Relaxed point defects in PdSeO3 (C2/m)

Each is one defect in a periodic cell, named by the atoms that it adds and removes. Nearby atoms may have rearranged, and its site needn't be the most stable one. Unless it was free, the lattice is the bulk crystal's, which may come from another functional.

One interstitial Cu atom (CuO30Pd10Se10, charge +2, atomic moments summing to 1 μB), relaxed in HSE06:
51
Lattice="-6.4822 -3.5408 6.2665 -6.6813 -3.5408 -6.1984 3.1913 -7.0816 -6.2495" pbc="T T T"
O -2.594 -9.233 -10.651
Se -3.606 -10.548 -10.315
Se -6.567 -10.703 -8.346
Se -3.555 -7.197 -8.235
O -7.578 -12.017 -8.001
O -0.943 -9.192 -8.032
O -4.498 -5.879 -7.82
O -4.388 -8.561 -7.727
O -2.329 -7.09 -6.985
O -5.687 -10.663 -6.809
Pd -8.326 -12.394 -6.192
Pd -1.743 -8.859 -6.238
Pd -1.815 -5.318 -6.161
Pd -5.207 -8.914 -5.951
Pd -5.087 -5.415 -5.977
O 2.206 -7.045 -5.66
O -8.065 -10.542 -5.526
O -4.713 -7.175 -5.104
O 0.915 -4.925 -4.698
O -8.844 -8.269 -4.587
O -2.542 -8.526 -4.442
O -2.551 -5.8 -4.389
O -6.098 -11.827 -4.17
O -5.86 -4.841 -4.235
O -6.101 -9.369 -4.108
Se -7.334 -10.592 -3.992
Se -3.375 -7.165 -3.905
Cu -4.973 -10.628 -3.103
Se -3.293 -3.468 -2.314
Se -6.712 -7.017 -2.114
O -3.854 -9.427 -2.034
O -0.824 -5.79 -1.974
O -4.11 -4.838 -1.834
O -7.539 -8.411 -1.68
O -7.589 -5.706 -1.527
O -1.958 -3.451 -1.111
O -5.371 -7.069 -0.952
O -11.773 -7.163 -0.609
Pd -1.466 -1.71 -0.268
Pd -4.796 -8.849 -0.215
Pd -1.584 -5.208 -0.23
Pd -4.855 -5.317 -0.064
Pd -8.357 -5.322 0.257
O -4.343 -3.544 0.759
O -7.783 -7.104 0.991
O -2.304 -2.049 1.501
O -5.617 -5.763 1.721
Se -3.123 -3.42 2.013
Se -6.444 -7.157 2.155
Se -5.808 -3.58 4.049
O -7.042 -4.803 4.159

One interstitial Ag atom (AgO30Pd10Se10, charge +1), loosely relaxed in r2SCAN+rVV10:
51
Lattice="-6.4822 -3.5408 6.2665 -6.6813 -3.5408 -6.1984 3.1913 -7.0816 -6.2495" pbc="T T T"
O -2.608 -9.283 -10.593
Se -3.53 -10.644 -10.187
Se -6.736 -10.667 -8.429
Se -3.417 -7.112 -8.406
O -0.946 -9.272 -8.058
O -7.623 -12.038 -7.985
O -4.336 -8.468 -7.976
O -2.221 -7.104 -7.061
O -5.602 -10.645 -7.032
Pd -5.145 -8.86 -6.192
Pd -1.663 -8.848 -6.243
Pd -1.75 -5.33 -6.221
Pd -8.356 -12.419 -6.149
Pd -5.045 -5.358 -6.141
O 2.017 -7.095 -5.386
O -7.92 -10.638 -5.344
O -4.589 -7.137 -5.317
Ag -3.557 -10.643 -4.814
O -2.437 -8.451 -4.417
O -2.517 -5.738 -4.412
O 0.783 -4.928 -4.416
O -5.868 -9.298 -4.345
O -8.992 -8.441 -4.344
O -5.809 -4.933 -4.336
Se -3.397 -7.103 -3.974
Se -6.822 -10.649 -3.944
Se -6.578 -7.087 -2.172
Se -3.218 -3.555 -2.219
O -4.154 -9.283 -1.763
O -7.47 -8.463 -1.757
O -0.985 -5.771 -1.831
O -4.131 -4.924 -1.814
O -0.868 -1.396 -1.786
O -10.792 -9.285 -1.707
O -7.508 -5.737 -1.735
O -5.391 -7.102 -0.82
O -2.077 -3.551 -0.832
O -11.965 -7.125 -0.683
Pd -4.934 -8.87 0.038
Pd -8.325 -5.352 0.047
Pd -4.849 -5.356 0.001
Pd -1.652 -5.323 0.006
Pd -1.621 -1.789 0.031
O -4.358 -3.563 0.841
O -7.766 -7.092 0.892
O -5.638 -5.758 1.822
O -9.056 -4.916 1.891
O -2.362 -2.173 1.856
Se -6.598 -7.107 2.257
Se -3.233 -3.554 2.273
Se -6.421 -3.571 4.141

One interstitial Ag atom (AgO30Pd10Se10, charge -1), loosely relaxed in r2SCAN+rVV10:
51
Lattice="-6.4822 -3.5408 6.2665 -6.6813 -3.5408 -6.1984 3.1913 -7.0816 -6.2495" pbc="T T T"
O -2.574 -9.254 -10.613
Se -3.49 -10.615 -10.196
Se -6.768 -10.633 -8.499
Se -3.425 -7.073 -8.479
O -0.987 -9.281 -8.098
O -4.386 -8.409 -8.093
O -5.628 -10.631 -7.123
O -2.262 -7.094 -7.097
Pd -5.145 -8.821 -6.259
Pd -8.346 -12.384 -6.196
Pd -1.683 -8.836 -6.244
Pd -5.012 -5.314 -6.184
Pd -1.745 -5.328 -6.238
O -7.876 -10.614 -5.372
O -4.544 -7.086 -5.35
O 2.05 -7.084 -5.39
Ag -3.557 -10.631 -4.943
O -2.422 -8.413 -4.389
O -2.442 -5.735 -4.38
O 0.832 -4.913 -4.395
O -5.808 -9.294 -4.347
O -8.943 -8.423 -4.342
O -5.748 -4.887 -4.348
Se -3.392 -7.066 -3.969
Se -6.785 -10.625 -3.95
Se -6.576 -7.105 -2.224
Se -3.237 -3.548 -2.247
O -1.019 -8.442 -1.862
O -1.016 -5.734 -1.88
O -10.83 -9.258 -1.781
O -4.186 -9.26 -1.803
O -7.507 -8.46 -1.823
O -7.544 -5.773 -1.831
O -4.159 -4.904 -1.831
O -2.092 -3.524 -0.854
O -5.432 -7.098 -0.825
O -11.986 -7.085 -0.742
Pd -4.946 -8.858 0.031
Pd -8.332 -5.356 -0.007
Pd -4.856 -5.352 0.024
Pd -1.634 -5.299 -0.017
Pd -1.615 -1.771 0.017
O -7.73 -7.092 0.885
O -4.325 -3.55 0.877
O -5.606 -5.768 1.873
O -9.007 -4.881 1.893
O -2.299 -2.172 1.861
Se -6.59 -7.109 2.273
Se -3.192 -3.54 2.289
Se -6.445 -3.537 4.081
O -7.38 -4.896 4.441

One interstitial Ag atom (AgO30Pd10Se10, atomic moments summing to 1 μB), loosely relaxed in r2SCAN+rVV10:
51
Lattice="-6.4822 -3.5408 6.2665 -6.6813 -3.5408 -6.1984 3.1913 -7.0816 -6.2495" pbc="T T T"
O -2.601 -9.274 -10.597
Se -3.517 -10.635 -10.181
Se -6.757 -10.658 -8.45
Se -3.423 -7.101 -8.43
O -0.964 -9.288 -8.062
O -7.669 -12.02 -8.014
O -4.367 -8.445 -8.031
O -5.629 -10.648 -7.064
O -2.248 -7.112 -7.062
Pd -8.351 -12.406 -6.163
Pd -8.321 -8.859 -6.192
Pd -1.681 -8.854 -6.229
Pd -5.153 -8.844 -6.214
Pd -1.748 -5.344 -6.207
Pd -5.025 -5.341 -6.144
O 2.029 -7.1 -5.381
O -7.909 -10.632 -5.344
O -4.565 -7.112 -5.313
Ag -3.567 -10.648 -4.882
O -2.433 -8.445 -4.388
O -2.467 -5.75 -4.368
O 0.815 -4.935 -4.396
O -5.848 -9.306 -4.325
O -8.967 -8.438 -4.333
O -5.787 -4.915 -4.328
Se -3.393 -7.095 -3.954
Se -6.813 -10.645 -3.927
Se -6.58 -7.109 -2.187
Se -3.228 -3.562 -2.217
O -4.166 -9.283 -1.768
O -7.491 -8.472 -1.772
O -7.529 -5.771 -1.774
O -1.008 -5.761 -1.842
O -4.138 -4.927 -1.801
O -10.816 -9.283 -1.726
O -5.411 -7.112 -0.808
O -2.078 -3.546 -0.831
O -11.974 -7.111 -0.701
Pd -4.939 -8.874 0.045
Pd -8.339 -5.367 0.034
Pd -4.854 -5.368 0.03
Pd -1.62 -1.788 0.032
O -7.744 -7.106 0.91
O -4.342 -3.57 0.871
O -5.617 -5.774 1.862
O -9.041 -4.905 1.914
O -2.342 -2.174 1.862
Se -6.587 -7.122 2.278
Se -3.214 -3.554 2.288
Se -6.43 -3.566 4.124
O -7.357 -4.931 4.477

One interstitial Ag atom (AgO30Pd10Se10, charge +1), relaxed in HSE06:
51
Lattice="-6.4822 -3.5408 6.2665 -6.6813 -3.5408 -6.1984 3.1913 -7.0816 -6.2495" pbc="T T T"
O -2.61 -9.296 -10.613
Se -3.534 -10.641 -10.22
Se -6.716 -10.668 -8.398
Se -3.404 -7.112 -8.382
O -7.611 -12.017 -7.965
O -4.322 -8.455 -7.968
O -2.227 -7.108 -7.056
O -5.591 -10.646 -7.026
Pd -1.677 -8.854 -6.251
Pd -8.326 -8.865 -6.193
Pd -5.114 -8.87 -6.197
Pd -1.757 -5.335 -6.229
Pd -8.346 -12.414 -6.145
Pd -5.048 -5.357 -6.146
O -7.9 -10.635 -5.352
O 2.024 -7.093 -5.392
O -4.585 -7.137 -5.346
Ag -3.551 -10.647 -4.738
O -5.847 -9.316 -4.376
O -9.01 -8.421 -4.369
O -2.461 -8.437 -4.446
O -2.532 -5.76 -4.438
O -5.813 -4.914 -4.358
O 0.751 -4.909 -4.435
Se -6.807 -10.646 -3.981
Se -3.417 -7.107 -4.015
Se -3.208 -3.557 -2.178
Se -6.567 -7.092 -2.143
O -0.958 -5.784 -1.81
O -4.123 -4.909 -1.786
O -4.126 -2.206 -1.788
O -10.784 -9.306 -1.69
O -4.143 -9.294 -1.724
O -7.458 -8.452 -1.744
O -7.503 -5.761 -1.724
O -0.86 -1.372 -1.748
O -5.406 -7.101 -0.803
O -2.083 -3.551 -0.811
O -11.973 -7.118 -0.674
Pd -4.94 -8.867 0.048
Pd -4.866 -5.353 -0.002
Pd -8.304 -5.346 0.042
Pd -1.629 -1.786 0.039
O -4.374 -3.564 0.835
O -7.774 -7.095 0.864
O -5.669 -5.775 1.796
O -2.382 -2.191 1.841
O -9.043 -4.896 1.861
Se -6.633 -7.103 2.218
Se -3.258 -3.555 2.237
Se -6.415 -3.565 4.185

One interstitial Ag atom (AgO30Pd10Se10, atomic moments summing to 1 μB), relaxed in HSE06:
51
Lattice="-6.4822 -3.5408 6.2665 -6.6813 -3.5408 -6.1984 3.1913 -7.0816 -6.2495" pbc="T T T"
O -2.621 -9.259 -10.606
Se -3.54 -10.598 -10.191
Se -6.776 -10.72 -8.435
Se -3.356 -7.049 -8.411
O -4.261 -8.394 -8.106
O -5.63 -10.76 -7.138
O -2.207 -7.109 -7.034
Pd -8.381 -12.404 -6.161
Pd -8.296 -8.865 -6.191
Pd -1.698 -8.856 -6.237
Pd -5.154 -8.84 -6.221
Pd -1.712 -5.353 -6.213
Pd -5.008 -5.306 -6.094
O -7.902 -10.639 -5.369
O 2.023 -7.085 -5.376
O -4.529 -7.03 -5.231
Ag -3.648 -10.605 -4.809
O -9 -8.411 -4.371
O -2.45 -8.428 -4.436
O -2.383 -5.75 -4.385
O 0.778 -4.897 -4.43
O -5.799 -4.858 -4.312
O -5.889 -9.384 -4.246
Se -6.837 -10.715 -3.956
Se -3.35 -7.058 -3.972
Se -6.548 -7.144 -2.173
Se -3.203 -3.562 -2.169
O -1.069 -8.488 -1.815
O -7.511 -5.828 -1.782
O -0.956 -5.797 -1.806
O -4.111 -4.919 -1.771
O -4.138 -2.227 -1.779
O -0.872 -1.37 -1.753
O -4.156 -9.3 -1.729
O -7.432 -8.5 -1.75
O -10.753 -9.264 -1.646
O -5.404 -7.109 -0.811
O -2.077 -3.546 -0.805
O -12.005 -7.112 -0.673
Pd -4.935 -8.866 0.05
Pd -8.329 -5.402 -0.018
Pd -4.882 -5.356 0.006
Pd -1.625 -1.779 0.044
O -4.391 -3.573 0.844
O -7.741 -7.109 0.86
O -5.686 -5.757 1.803
O -9.047 -4.938 1.82
O -2.396 -2.188 1.835
Se -6.625 -7.105 2.225
Se -3.264 -3.559 2.234
Se -6.423 -3.565 4.168

One interstitial Ag atom (AgO30Pd10Se10, charge -1), loosely relaxed in HSE06:
51
Lattice="-6.4822 -3.5408 6.2665 -6.6813 -3.5408 -6.1984 3.1913 -7.0816 -6.2495" pbc="T T T"
O -2.592 -9.261 -10.644
Se -3.501 -10.606 -10.228
Se -6.761 -10.628 -8.472
Se -3.408 -7.048 -8.457
O -0.97 -9.301 -8.075
O -4.371 -8.367 -8.098
O -5.625 -10.625 -7.134
O -2.267 -7.091 -7.095
Pd -5.125 -8.811 -6.278
Pd -8.347 -12.374 -6.205
Pd -1.706 -8.839 -6.244
Pd -5.005 -5.298 -6.179
Pd -1.739 -5.335 -6.239
O -7.873 -10.611 -5.392
O -4.54 -7.058 -5.362
O 2.054 -7.09 -5.397
Ag -3.569 -10.632 -4.887
O -5.824 -11.943 -4.389
O -5.807 -9.314 -4.38
O -8.955 -8.403 -4.364
O -2.46 -8.393 -4.413
O -2.444 -5.744 -4.395
O -5.756 -4.858 -4.366
O 0.823 -4.914 -4.417
Se -6.786 -10.622 -3.991
Se -3.405 -7.052 -4.001
Se -6.556 -7.126 -2.201
Se -3.222 -3.552 -2.203
O -1.009 -5.745 -1.856
O -10.814 -9.251 -1.754
O -4.177 -9.288 -1.771
O -7.489 -8.462 -1.809
O -1.013 -8.422 -1.844
O -7.515 -5.806 -1.832
O -4.142 -4.892 -1.802
O -5.431 -7.118 -0.814
O -2.099 -3.524 -0.822
O -11.993 -7.075 -0.74
Pd -4.952 -8.871 0.032
Pd -8.307 -5.354 -0.021
Pd -4.867 -5.364 0.032
Pd -1.631 -5.298 -0.014
Pd -1.62 -1.773 0.03
O -7.722 -7.107 0.874
O -4.345 -3.558 0.889
O -2.324 -2.185 1.841
O -5.628 -5.801 1.853
Se -6.605 -7.128 2.241
Se -3.214 -3.543 2.256
Se -6.44 -3.547 4.122
O -7.36 -4.893 4.487

One interstitial B atom (BO30Pd10Se10, charge +3), loosely relaxed in r2SCAN+rVV10:
51
Lattice="-6.4822 -3.5408 6.2665 -6.6813 -3.5408 -6.1984 3.1913 -7.0816 -6.2495" pbc="T T T"
O -2.596 -9.216 -10.558
Se -3.542 -10.607 -10.294
Se -3.52 -7.13 -8.486
Se -6.532 -10.724 -8.411
O -4.447 -8.472 -8.037
O -7.516 -12.016 -7.9
O -2.284 -7.21 -7.174
O -5.427 -10.68 -7.01
Pd -1.803 -5.451 -6.392
Pd -8.132 -8.804 -6.298
Pd -5.064 -8.863 -6.185
Pd -1.861 -8.92 -6.173
Pd -5.076 -5.299 -6.23
Pd -8.2 -12.351 -6.027
O 2.156 -7.034 -5.604
O -4.655 -7.066 -5.422
O -7.633 -10.572 -5.253
O -8.91 -8.376 -4.522
O -2.531 -5.744 -4.541
O 0.785 -4.954 -4.466
O -2.65 -8.439 -4.381
O -5.757 -4.864 -4.387
O -5.693 -9.182 -4.248
Se -3.515 -7.024 -4.036
Se -0.504 -4.015 -4.027
Se -6.69 -10.423 -3.819
Se -2.821 -10.095 -2.223
Se -6.575 -7.116 -2.17
Se -3.431 -3.7 -2.119
O -7.352 -8.609 -1.877
O -7.745 -5.924 -1.853
O -0.733 -5.77 -1.903
O -10.841 -9.263 -1.782
O -3.925 -8.934 -1.77
O -4.29 -2.318 -1.708
O -4.128 -5.066 -1.411
O -1.962 -3.52 -1.037
O -11.92 -6.989 -0.686
O -5.637 -7.034 -0.647
Pd -1.532 -1.7 -0.275
Pd -4.887 -8.779 -0.01
Pd -8.212 -5.409 0.006
Pd -5.14 -5.308 0.286
O -7.892 -7.247 0.784
O -4.566 -3.55 1.06
O -2.337 -2.093 1.503
O -8.463 -4.795 1.946
O -6.273 -5.734 2.146
Se -3.094 -3.463 2.142
B -7.336 -4.971 2.704
O -7.251 -4.487 4.012

One interstitial B atom (BO30Pd10Se10, charge +1), loosely relaxed in r2SCAN+rVV10:
51
Lattice="-6.4822 -3.5408 6.2665 -6.6813 -3.5408 -6.1984 3.1913 -7.0816 -6.2495" pbc="T T T"
O -2.548 -9.315 -10.477
Se -3.579 -10.653 -10.243
Se -3.701 -7.172 -8.571
Se -6.608 -10.775 -8.336
O -4.532 -8.555 -8.037
O -7.585 -12.082 -7.87
O -2.397 -7.164 -7.318
O -5.484 -10.802 -6.969
Pd -1.771 -8.789 -6.318
Pd -5.097 -8.986 -6.174
Pd -5.208 -5.384 -6.239
Pd -8.15 -8.831 -6.144
Pd -8.241 -12.431 -5.988
O 2.096 -6.956 -5.511
O -4.808 -7.175 -5.425
O -7.67 -10.668 -5.138
O -2.855 -5.65 -4.659
O -2.569 -8.345 -4.511
O -8.903 -8.305 -4.376
O -5.859 -4.944 -4.384
O -5.59 -9.4 -4.226
Se -3.587 -7.053 -4.098
Se -0.425 -4.341 -4
Se -6.612 -10.621 -3.758
Se -2.909 -10.178 -2.233
Se -6.549 -7.152 -2.159
Se -3.25 -3.646 -2.147
O -7.817 -6.062 -1.85
O -11.048 -9.342 -1.817
O -3.979 -8.988 -1.79
O -7.195 -8.692 -1.797
O -0.841 -5.851 -1.756
O -4.08 -2.209 -1.809
O -4.112 -4.962 -1.538
O -1.904 -3.518 -0.922
O -12.001 -7.052 -0.671
O -5.561 -6.892 -0.703
Pd -8.36 -8.982 -0.17
Pd -1.532 -1.65 -0.215
Pd -4.774 -8.616 0.063
Pd -8.245 -5.575 0.055
Pd -5.138 -5.07 0.182
O -7.773 -7.366 0.798
O -4.321 -3.376 0.828
O -2.235 -2.029 1.623
O -5.238 -7.832 1.812
O -8.567 -5.037 2.018
O -6.119 -5.044 1.975
Se -3.121 -3.371 2.156
B -7.271 -4.967 2.608
O -7.282 -4.532 4

One interstitial B atom (BO30Pd10Se10, charge +2, atomic moments summing to 1 μB), loosely relaxed in r2SCAN+rVV10:
51
Lattice="-6.4822 -3.5408 6.2665 -6.6813 -3.5408 -6.1984 3.1913 -7.0816 -6.2495" pbc="T T T"
Se -3.377 -10.562 -10.197
Se -3.382 -7.112 -8.419
O -0.943 -9.22 -8.006
O -4.239 -8.502 -7.96
O -5.469 -10.754 -7.105
O -2.209 -7.079 -7.061
Pd -8.369 -12.288 -6.234
Pd -4.994 -8.901 -6.167
Pd -1.718 -8.834 -6.207
Pd -1.638 -5.382 -6.182
Pd -4.998 -5.27 -6.215
Pd -8.282 -8.773 -6.149
O -7.808 -10.563 -5.388
O -4.557 -7.074 -5.405
O 2.102 -7.004 -5.326
O -8.919 -12.757 -4.385
O -2.544 -8.492 -4.408
O -2.403 -5.795 -4.383
O -5.689 -4.858 -4.375
O -5.773 -9.22 -4.346
O -9.026 -8.409 -4.333
O 1.101 -4.732 -4.305
O -5.834 -11.902 -4.178
Se -3.425 -7.11 -4.009
Se -6.763 -10.524 -3.905
Se -0.121 -6.961 -2.386
Se -3.289 -10.596 -2.195
Se -6.47 -7.053 -2.13
Se -3.169 -3.468 -2.145
O -1.059 -8.268 -1.895
O -10.792 -9.287 -1.762
O -0.763 -5.57 -1.758
O -4.031 -4.874 -1.756
O -4.202 -9.237 -1.746
O -7.459 -8.328 -1.742
O -7.374 -5.505 -1.683
O -11.94 -7.014 -0.795
O -5.327 -7.021 -0.813
B -8.248 -4.989 -0.775
O -2.045 -3.454 -0.745
Pd -4.847 -5.241 0.035
Pd -4.844 -8.783 0.095
Pd -1.587 -1.701 0.099
Pd -9.226 -6.185 0.508
O -7.493 -7.21 0.854
O -4.374 -3.491 0.87
O -5.716 -5.569 1.81
O -2.338 -2.129 1.923
Se -6.447 -6.999 2.308
Se -3.269 -3.506 2.274
O -7.331 -4.881 4.539

One interstitial B atom (BO30Pd10Se10, charge +3), loosely relaxed in HSE06:
51
Lattice="-6.4822 -3.5408 6.2665 -6.6813 -3.5408 -6.1984 3.1913 -7.0816 -6.2495" pbc="T T T"
O -2.631 -9.256 -10.57
Se -3.567 -10.636 -10.32
Se -3.491 -7.141 -8.465
Se -6.558 -10.714 -8.37
O -4.425 -8.461 -8.022
O -7.53 -11.995 -7.859
O -2.274 -7.206 -7.175
O -5.445 -10.681 -6.998
Pd -8.149 -8.815 -6.256
Pd -5.044 -8.867 -6.192
Pd -1.836 -8.918 -6.2
Pd -5.066 -5.308 -6.241
Pd -8.225 -12.369 -6.015
O 2.106 -7.033 -5.594
O -4.61 -7.072 -5.445
O -7.631 -10.6 -5.212
O -2.498 -5.769 -4.572
O -8.923 -8.347 -4.503
O 0.763 -4.889 -4.47
O -2.616 -8.431 -4.42
O -5.781 -4.866 -4.427
O -5.682 -9.216 -4.269
Se -3.484 -7.034 -4.081
Se -0.525 -3.978 -4.05
Se -6.65 -10.455 -3.828
Se -2.839 -10.11 -2.201
Se -6.559 -7.102 -2.152
Se -3.391 -3.694 -2.096
O -7.321 -8.58 -1.87
O -10.822 -9.293 -1.774
O -3.922 -8.957 -1.753
O -7.72 -5.923 -1.828
O -0.755 -5.781 -1.846
O -4.262 -2.328 -1.72
O -4.131 -5.047 -1.439
O -2.001 -3.521 -0.985
O -11.954 -6.999 -0.681
O -5.589 -7.023 -0.669
Pd -1.57 -1.688 -0.253
Pd -8.259 -8.987 -0.136
Pd -4.899 -8.771 -0.004
Pd -8.217 -5.402 0.002
Pd -5.117 -5.297 0.242
O -7.868 -7.237 0.751
O -4.517 -3.555 1.01
O -2.342 -2.101 1.511
O -8.504 -4.77 1.966
O -6.348 -5.747 2.146
Se -3.123 -3.455 2.127
B -7.37 -4.959 2.708
O -7.25 -4.469 4.004

One interstitial B atom (BO30Pd10Se10, charge +2, atomic moments summing to 0.9 μB), loosely relaxed in HSE06:
51
Lattice="-6.4822 -3.5408 6.2665 -6.6813 -3.5408 -6.1984 3.1913 -7.0816 -6.2495" pbc="T T T"
Se -3.371 -10.548 -10.232
Se -6.766 -10.513 -8.559
Se -3.365 -7.11 -8.381
O -0.926 -9.236 -7.985
O -4.22 -8.487 -7.937
O -5.459 -10.773 -7.141
O -2.205 -7.078 -7.045
Pd -8.356 -12.285 -6.249
Pd -4.991 -8.895 -6.17
Pd -8.271 -8.774 -6.16
Pd -1.716 -8.835 -6.204
Pd -1.644 -5.378 -6.18
Pd -4.994 -5.271 -6.213
O -7.79 -10.567 -5.413
O -4.555 -7.073 -5.409
O 2.106 -7.003 -5.322
O -8.916 -12.76 -4.426
O -5.791 -9.235 -4.367
O -2.562 -8.483 -4.427
O -9.037 -8.4 -4.369
O -2.404 -5.824 -4.409
O -5.685 -4.829 -4.394
O 1.049 -4.722 -4.324
O -5.811 -11.877 -4.225
Se -3.431 -7.11 -4.038
Se -6.77 -10.528 -3.948
Se -3.283 -10.589 -2.159
Se -6.458 -7.056 -2.098
Se -3.162 -3.475 -2.109
O -1.036 -8.256 -1.889
O -0.734 -5.596 -1.752
O -10.782 -9.309 -1.74
O -4.201 -9.253 -1.711
O -7.469 -8.295 -1.726
O -7.353 -5.527 -1.654
O -4.043 -4.853 -1.727
O -0.837 -1.32 -1.695
O -11.945 -7.005 -0.782
O -5.355 -7.025 -0.783
B -8.225 -4.987 -0.802
O -2.055 -3.458 -0.728
Pd -4.862 -5.239 0.043
Pd -4.859 -8.787 0.105
Pd -1.588 -1.704 0.111
Pd -9.222 -6.152 0.496
O -7.541 -7.206 0.887
O -4.383 -3.494 0.867
O -5.734 -5.585 1.799
O -2.354 -2.158 1.912
Se -3.283 -3.521 2.243
Se -6.473 -6.993 2.295

One interstitial B atom (BO30Pd10Se10, charge +1), loosely relaxed in HSE06:
51
Lattice="-6.4822 -3.5408 6.2665 -6.6813 -3.5408 -6.1984 3.1913 -7.0816 -6.2495" pbc="T T T"
O -2.567 -9.359 -10.5
Se -3.598 -10.676 -10.278
Se -3.673 -7.182 -8.552
Se -6.623 -10.759 -8.289
O -4.512 -8.548 -8.036
O -7.579 -12.065 -7.836
O -2.396 -7.166 -7.314
O -5.478 -10.807 -6.963
Pd -1.762 -8.79 -6.33
Pd -5.203 -5.39 -6.257
Pd -5.074 -8.99 -6.19
Pd -8.168 -8.847 -6.095
Pd -8.248 -12.452 -5.985
O -4.776 -7.178 -5.463
O 2.068 -6.959 -5.512
O -7.651 -10.7 -5.118
O -2.853 -5.667 -4.688
O -2.568 -8.33 -4.549
O -8.94 -8.29 -4.365
O -5.887 -4.95 -4.427
O -5.586 -9.41 -4.262
Se -3.587 -7.056 -4.147
Se -0.443 -4.327 -4.019
Se -6.564 -10.641 -3.781
Se -2.922 -10.192 -2.217
Se -6.536 -7.138 -2.135
Se -3.205 -3.652 -2.105
O -11.02 -9.367 -1.81
O -3.984 -9.019 -1.771
O -7.178 -8.659 -1.787
O -7.804 -6.073 -1.822
O -4.049 -2.234 -1.793
O -0.844 -5.861 -1.683
O -4.084 -4.949 -1.523
O -1.94 -3.528 -0.85
O -12.022 -7.061 -0.672
O -5.549 -6.878 -0.704
Pd -8.343 -8.979 -0.174
Pd -1.547 -1.651 -0.195
Pd -4.785 -8.603 0.069
Pd -8.246 -5.568 0.052
Pd -5.117 -5.069 0.172
O -7.789 -7.356 0.772
O -4.328 -3.372 0.833
O -2.244 -2.043 1.609
O -5.268 -7.785 1.781
O -6.154 -4.996 1.932
O -8.59 -4.979 2.017
Se -3.146 -3.362 2.137
B -7.273 -4.95 2.595
O -7.272 -4.527 3.999

One interstitial Al atom (AlO30Pd10Se10, charge +3), loosely relaxed in r2SCAN+rVV10:
51
Lattice="-6.4822 -3.5408 6.2665 -6.6813 -3.5408 -6.1984 3.1913 -7.0816 -6.2495" pbc="T T T"
O -2.477 -9.271 -10.618
Se -6.762 -10.533 -8.503
Se -3.355 -7.104 -8.51
O -4.248 -8.486 -8.102
O -5.49 -10.61 -7.218
O -2.168 -7.167 -7.148
Pd -1.818 -8.95 -6.318
Pd -5.084 -8.819 -6.33
Pd -8.252 -12.352 -6.151
Pd -1.711 -5.458 -6.243
Pd -4.944 -5.293 -6.226
Pd -8.268 -8.807 -6.126
O -4.511 -7.093 -5.488
O -7.658 -10.612 -5.3
O 2.03 -7.04 -5.325
O -5.041 -11.347 -4.551
O -2.894 -8.874 -4.52
O -5.931 -8.942 -4.436
O -2.296 -6.183 -4.405
O -5.731 -4.928 -4.428
O 0.849 -4.653 -4.385
O -9.07 -8.374 -4.326
Se -6.519 -10.441 -3.981
Se -3.525 -7.255 -4.036
Se -6.594 -3.546 -3.961
Se -6.647 -7.18 -2.236
Se -3.202 -3.584 -2.158
O -7.796 -5.963 -1.902
O -10.732 -9.274 -1.802
O -7.422 -8.617 -1.794
O -1.027 -8.318 -1.837
O -0.865 -5.589 -1.758
O -4.108 -4.98 -1.829
O -4.139 -2.211 -1.832
O -4.286 -9.345 -1.72
O -0.81 -1.472 -1.64
O -5.503 -7.103 -0.86
O -11.912 -7.037 -0.744
O -2.241 -3.534 -0.648
Pd -8.224 -5.29 -0.1
Pd -4.983 -5.349 -0.08
Pd -4.973 -8.819 0.083
Pd -1.69 -1.75 0.124
O -7.87 -7.1 0.848
O -4.741 -3.612 0.88
Al -6.471 -3.674 1.553
O -5.934 -5.508 1.742
O -2.653 -2.086 1.834
Se -6.757 -7.012 2.224
Se -3.263 -3.522 2.409
Se -6.49 -3.589 4.235

One interstitial Al atom (AlO30Pd10Se10, charge +1), loosely relaxed in r2SCAN+rVV10:
51
Lattice="-6.4822 -3.5408 6.2665 -6.6813 -3.5408 -6.1984 3.1913 -7.0816 -6.2495" pbc="T T T"
O -2.627 -9.216 -10.49
Se -3.539 -10.611 -10.204
Se -3.565 -7.102 -8.489
Se -6.598 -10.677 -8.388
O -1.176 -9.404 -8.065
O -4.587 -8.374 -8.033
O -7.564 -11.975 -7.87
O -2.338 -7.195 -7.186
O -5.405 -10.804 -7.065
Pd -1.84 -8.897 -6.253
Pd -1.746 -5.502 -6.305
Pd -4.851 -9.054 -6.186
Pd -5.079 -5.372 -6.137
Pd -8.206 -12.303 -5.968
O 2.063 -6.992 -5.459
O -7.701 -10.449 -5.301
O -4.625 -7.208 -5.323
O -9.073 -8.345 -4.453
O -2.59 -5.707 -4.489
O -4.995 -9.99 -4.368
O -2.429 -8.381 -4.387
O 1.008 -4.691 -4.381
O -5.795 -4.903 -4.324
Se -3.434 -7.08 -3.979
Se -0.305 -3.72 -4.02
Se -6.804 -9.981 -3.858
Se -6.513 -7.176 -2.212
Se -3.373 -3.618 -2.213
Se -2.896 -10.253 -2.086
O -7.62 -5.94 -1.943
O -7.291 -8.63 -1.75
O -0.755 -5.709 -1.821
O -10.831 -9.219 -1.721
O -3.89 -8.96 -1.714
O -4.085 -5.026 -1.59
O -2.052 -3.438 -0.985
O -5.446 -7.002 -0.778
O -11.948 -7.038 -0.539
Pd -1.614 -1.625 -0.191
Pd -8.344 -5.647 -0.051
Pd -1.571 -5.209 -0.061
Pd -4.812 -8.709 0.05
Pd -5.086 -5.254 0.116
O -7.626 -7.347 0.713
O -4.559 -3.509 0.935
O -2.394 -2.062 1.592
O -9.05 -5.505 1.809
O -6.21 -5.563 1.897
Se -3.237 -3.41 2.165
Al -7.734 -4.579 2.373
O -7.332 -4.484 4.174
